Relaxed structures: amorphous Hf51Al34Ti15 oxide

A learned potential made each cell by melting and quenching, and DFT then relaxed it at 0 K.

A cell of the glass, with its volume free (Al12Hf18O64Ti5), relaxed in r2SCAN+rVV10:
99
Lattice="10.5535 0 0 0 10.5535 0 0 0 10.5535" pbc="T T T"
O 5.216 5.174 0.014
O 0.546 1.682 0.319
Hf 9.429 3.092 0.456
O 9.235 5.311 0.457
O 3.147 9.835 0.494
O 7.519 3.445 0.648
O 2.87 4.153 0.607
Ti 7.356 5.215 0.778
O 4.947 2.72 0.865
Al 1.821 2.737 1.102
Hf 9.735 10.492 1.111
O 1.454 6.972 1.176
Hf 4.367 0.905 1.273
Hf 6.747 8.784 1.309
O 0.495 3.892 1.466
Ti 4.515 4.46 1.588
O 7.301 6.915 1.791
Hf 2.427 8.467 1.849
Al 0.664 5.607 1.917
O 6.443 0.185 2.012
O 4.599 8.391 2.056
O 8.775 9.059 2.156
O 9.319 1.614 2.277
O 6.29 4.641 2.344
O 0.867 9.804 2.311
O 2.625 1.865 2.387
O 3.925 5.889 2.709
O 9.866 6.144 2.95
O 4.426 0.521 3.343
O 1.532 5.167 3.508
Hf 8.364 7.376 3.537
O 4.41 3.586 3.578
O 6.66 8.728 3.569
Ti 6.129 0.051 3.819
Hf 4.832 7.431 3.817
Ti 6.497 3.745 3.922
O 2.412 8.237 3.885
Ti 9.12 2.182 3.972
O 8.376 3.95 3.969
O 6.806 1.906 4.053
Al 3.187 4.903 4.129
O 0.13 2.923 4.21
Hf 3.229 1.938 4.332
Hf 0.564 9.773 4.339
O 6.383 6.252 4.42
Hf 10.375 4.894 4.632
O 9.581 8.492 4.804
O 9.673 0.552 4.872
O 2.048 0.502 5.059
O 8.752 6.149 5.174
O 3.572 6.245 5.218
O 4.825 9.042 5.182
O 2.709 3.62 5.393
Al 2.121 7.386 5.491
O 7.012 10.541 5.69
O 6.188 3.9 5.828
O 4.461 1.225 5.907
O 0.7 6.402 5.854
O 1.252 8.962 6.038
O 8.391 2.439 6.441
Hf 6.937 5.781 6.353
Al 6.189 9.111 6.38
Hf 3.233 9.886 6.407
O 0.305 3.982 6.593
Hf 9.594 7.366 6.645
O 7.346 7.827 6.575
Hf 8.87 0.397 6.73
Hf 6.166 2.008 6.727
O 3.121 7.878 6.906
Al 2.003 3.807 6.983
O 8.635 5.518 7.404
Al 9.706 3.053 7.493
O 9.394 9.253 7.599
O 5.08 9.59 7.63
O 5.454 6.129 7.684
Al 3.703 6.451 7.683
O 10.35 1.369 7.837
O 7.293 0.755 8.039
O 2.992 4.88 7.996
O 2.231 2.535 8.175
O 5.319 2.753 8.315
O 2.707 10.222 8.32
O 9.898 7.115 8.82
O 9.575 3.784 9.068
Hf 1.361 0.895 9.157
Al 9.038 5.571 9.176
O 3.86 7.216 9.29
Al 9.57 8.763 9.281
Hf 3.794 3.365 9.409
Hf 4.27 9.195 9.432
Al 5.624 6.526 9.467
O 7.33 5.959 9.587
Al 7.268 0.414 9.737
O 0.243 9.793 9.995
O 5.919 8.129 10.143
O 5.579 0.121 10.242
O 8.172 9.397 10.247
O 2.958 1.716 10.334
O 8.624 1.246 10.428

A cell of the glass, with its volume free (Al12Hf18O66Ti6), relaxed in r2SCAN+rVV10:
102
Lattice="10.4916 0 0 0 10.4916 0 0 0 10.4916" pbc="T T T"
O 3.202 9.733 0.228
Hf 10.026 0.202 0.487
O 8.294 1.463 0.63
O 6.715 3.401 0.721
Hf 3.1 5.731 0.794
O 5.029 6.325 0.956
O 4.349 1.407 1.135
O 1.337 4.635 1.087
O 0.119 2.14 1.247
O 1.783 7.348 1.185
Ti 9.061 3.057 1.356
O 8.792 5.045 1.356
Hf 6.775 5.466 1.526
Al 7.131 0.004 1.562
O 1.061 10.04 1.684
Hf 0.053 6.064 1.826
Hf 2.906 0.327 2.036
O 9.948 7.896 2.235
Hf 5.426 2.597 2.37
O 6.576 9.016 2.445
O 8.779 10.282 2.398
O 3.508 4.615 2.469
O 3.581 8.932 2.589
O 6.691 1.168 2.828
O 2.043 2.188 2.811
O 7.441 6.575 3.028
O 6.055 4.402 3.098
O 8.529 2.822 3.188
Ti 1.983 3.975 3.166
O 0.065 4.338 3.167
Hf 1.429 8.492 3.19
Al 5.106 8.639 3.376
O 1.333 6.449 3.503
Hf 8.429 8.315 3.459
Al 8.482 1.105 3.722
O 4.399 2.287 3.962
O 2.414 10.403 3.986
O 5.043 7.047 4.059
O 10.245 1.144 4.413
Ti 6.07 5.66 4.488
O 10.228 8.874 4.512
Hf 9.224 4.111 4.748
O 9.452 6.343 4.811
Hf 1.64 1.572 4.893
O 2.186 3.592 5.011
O 5.164 9.553 4.971
O 2.215 8.093 5.121
O 8.126 0.29 5.28
O 7.615 8.208 5.332
O 7.558 4.972 5.404
O 4.779 4.738 5.459
Hf 0.82 6.699 5.631
Al 9.932 10.244 5.645
Ti 4.478 2.731 5.741
Hf 3.266 9.619 5.933
O 3.37 1.255 6.067
O 8.74 2.654 6.132
O 1.281 10.315 6.139
O 6.032 2.176 6.237
O 0.105 4.572 6.178
Ti 6.115 8.68 6.375
Hf 8.323 6.588 6.594
O 6.233 6.694 6.574
Al 7.48 1.288 6.721
O 2.28 5.795 6.695
O 4.316 8.071 6.828
O 0.949 2.227 6.909
Al 1.761 4.01 6.864
Hf 4.266 6.009 6.945
O 10.255 7.464 7.167
O 3.539 3.666 7.357
O 9.761 10.208 7.435
O 6.596 10.195 7.502
Hf 9.632 3.137 7.894
O 8.668 5.053 7.971
O 3.205 10.056 8.003
Hf 1.317 0.488 8.071
O 8.011 8.035 8.093
O 7.918 1.987 8.392
Al 9.714 8.701 8.438
O 0.993 4.054 8.551
O 5.073 5.366 8.691
Al 4.388 3.692 8.898
Al 7.133 9.343 9.081
O 5.304 2.228 9.155
O 0.044 1.474 9.354
O 5.594 8.553 9.364
O 0.814 9.219 9.383
Hf 4.339 0.343 9.536
O 2.576 1.56 9.476
O 3.319 7.059 9.638
Al 5.314 6.884 9.747
Ti 8.814 5.526 9.773
Al 6.957 2.016 9.896
O 8.742 9.504 9.938
O 9.422 3.685 9.99
O 7.138 6.281 10.146
Hf 1.367 3.066 10.188
O 3.277 4.021 10.197
O 10.123 6.587 10.206
Al 2.207 8.355 10.208
O 6.398 0.223 10.345

A cell of the glass, with its volume free (Al12Hf18O64Ti5), relaxed in r2SCAN+rVV10:
99
Lattice="10.4204 0 0 0 10.4204 0 0 0 10.4204" pbc="T T T"
Al 3.317 2.151 0.107
O 2.476 3.731 0.101
O 6.182 6.341 0.282
Hf 9.743 7.873 0.494
O 1.915 1.153 0.557
O 4.724 8.675 0.659
O 7.87 8.44 0.804
Hf 9.055 3.114 0.926
O 7.38 4.312 0.908
O 10.388 4.699 0.914
O 10.07 9.832 0.93
O 2.864 6.429 1.004
O 4.496 1.478 1.218
Al 6.245 7.908 1.167
Ti 8.064 10.372 1.183
O 4.767 4.242 1.499
Ti 2.99 4.762 1.515
O 2.417 9.295 1.455
O 7.501 1.755 1.643
Al 6.191 5.329 1.793
O 10.398 1.876 2.217
O 10.129 7.052 2.192
Hf 4.315 10.008 2.193
O 6.445 9.72 2.259
Hf 1.01 0.128 2.376
Hf 5.721 2.643 2.469
O 6.262 6.904 2.717
O 1.778 4.207 2.841
Hf 0.001 5.303 3.003
O 9.172 3.656 3.103
O 8.988 0.031 3.274
O 6.476 4.339 3.347
O 2.836 0.326 3.518
O 5.325 1.003 3.586
O 4.141 8.56 3.685
O 0.826 8.85 3.835
Ti 9.529 1.862 3.883
O 4.024 3.089 3.872
O 3.601 5.729 3.956
Al 7.35 6.901 4.146
O 8.656 5.74 4.178
Hf 7.037 0.026 4.252
O 7.614 2.086 4.29
Al 7.888 4.033 4.333
O 7.865 8.54 4.308
O 0.594 0.822 4.437
Al 2.688 4.307 4.43
Al 4.551 7.023 4.521
O 1.01 5.379 4.862
Hf 2.515 9.218 4.9
Ti 9.65 9.256 4.894
Hf 4.217 1.649 5.235
O 6.08 6.485 5.344
O 9.98 2.732 5.612
O 5.578 10.283 5.691
O 8.534 0.003 5.838
O 2.448 2.991 5.885
O 9.49 7.654 5.975
O 3.776 7.853 6.016
O 7.676 4.142 6.094
Al 0.238 6.306 6.091
O 2.995 0.304 6.176
O 0.738 9.669 6.336
Hf 1.004 1.392 6.398
O 5.154 2.793 6.588
Hf 5.908 4.839 6.818
O 3.893 5.191 6.838
O 1.445 7.303 6.96
Hf 9.056 3.258 7.425
O 9.686 5.587 7.378
Al 3.087 6.7 7.426
Hf 5.069 9.263 7.37
O 6.988 8.753 7.534
O 9.914 1.143 7.759
O 7.493 1.995 7.763
Hf 8.396 7.25 7.757
Al 0.744 8.706 7.853
Hf 8.071 0.104 7.958
O 0.664 3.648 8.035
Hf 2.742 3.648 7.951
O 6.804 6.151 8.053
O 5.534 0.439 8.324
O 1.959 1.623 8.28
Al 5.73 2.249 8.251
O 3.856 7.921 8.523
O 9.482 8.864 8.477
O 2.26 5.503 8.594
O 6.184 3.972 8.676
O 4.132 2.555 9.033
O 1.642 9.527 9.116
O 8.814 4.037 9.312
Hf 0.268 5.227 9.348
Ti 0.833 0.854 9.519
O 8.831 6.473 9.645
Al 7.198 5.173 9.675
O 0.894 7.218 9.782
O 7.701 0.174 9.916
O 9.836 1.767 10.154
Hf 2.831 8.096 10.33

A cell of the glass, with its volume free (Al12Hf18O66Ti6), relaxed in r2SCAN+rVV10:
102
Lattice="10.3807 0 0 0 10.3807 0 0 0 10.3807" pbc="T T T"
O 8.772 2.09 0.029
Hf 2.601 10.197 0.086
O 0.763 0.926 0.424
Al 5.097 1.394 0.45
Hf 0.365 6.796 0.538
Hf 2.632 3.687 0.557
Hf 5.903 5.565 0.621
O 4.557 10.06 0.605
Al 9.321 3.839 0.774
O 9.623 8.554 0.87
O 6.575 2.359 0.99
O 1.792 8.444 1.023
O 2.058 5.676 1.107
O 7.36 10.016 1.058
O 4.578 7.025 1.225
O 7.202 7.197 1.265
O 9.477 5.49 1.407
Hf 5.771 8.721 1.509
Al 7.959 1.234 1.619
O 4.29 4.51 1.672
O 2.344 0.286 2.104
Al 0.667 1.425 2.146
O 1.999 2.762 2.168
O 6.963 4.799 2.189
O 4.705 1.634 2.31
O 9.831 2.999 2.332
Al 3.402 6.072 2.273
O 9.46 0.496 2.438
Al 8.136 6.223 2.508
Al 9.414 9.038 2.636
Ti 2.186 8.872 2.832
Hf 5.849 3.236 2.972
O 9.579 7.22 3.017
O 7.294 1.762 3.273
O 2.294 7.136 3.345
O 5.022 8.882 3.327
Hf 3.267 1.501 3.635
O 1.574 4.846 3.748
O 0.576 9.137 3.696
O 4.408 5.881 3.834
O 8.169 9.223 3.912
O 1.057 1.481 3.965
Ti 0.266 3.424 3.971
O 7.176 6.699 4.044
O 4.038 3.348 4.095
O 2.808 9.866 4.34
Hf 0.453 6.57 4.487
O 9.596 4.942 4.647
Hf 8.215 0.761 4.778
O 6.59 4.117 4.76
Al 1.022 0.021 4.99
O 9.404 2.56 5.046
Ti 2.983 4.59 5.004
Ti 5.778 5.853 5.006
O 4.668 1.014 5.163
Hf 4.629 9.335 5.242
Hf 7.721 8.02 5.577
O 1.938 3.243 5.698
O 6.715 9.962 5.734
O 9.763 7.661 5.848
O 9.833 10.331 5.873
O 1.741 5.935 6.044
Hf 8.191 3.892 6.074
O 5.674 7.607 6.112
O 4.433 5.085 6.17
O 2.063 0.522 6.325
O 7.481 1.919 6.311
O 7.521 5.912 6.528
O 3.21 8.289 6.47
Hf 5.754 1.236 7.07
Al 9.757 9.123 7.196
Hf 2.311 2.219 7.413
O 4.303 2.61 7.356
O 4.659 9.952 7.424
O 8.092 8.55 7.599
Al 2.579 9.672 7.554
O 9.423 4.634 7.702
Hf 2.046 6.983 7.67
O 0.987 8.709 7.705
O 6.823 3.801 7.856
O 0.362 2.541 8.007
Hf 4.73 4.519 8.086
Hf 4.986 7.974 8.197
Ti 7.965 5.66 8.416
O 3.782 6.314 8.417
O 2.479 3.994 8.614
Al 0.589 4.32 8.617
O 2.018 0.603 8.689
O 9.427 10.21 8.794
O 6.131 6.139 8.895
O 3.172 8.682 9.019
O 6.092 1.419 9.113
O 0.886 6.094 9.058
Ti 10.195 1.377 9.36
O 8.898 6.885 9.431
Al 6.893 2.976 9.605
O 6.174 8.584 9.645
Hf 8.174 8.775 9.787
O 5.236 3.909 9.91
O 7.87 4.45 10.076
O 0.504 3.709 10.29
O 3.449 1.9 10.354
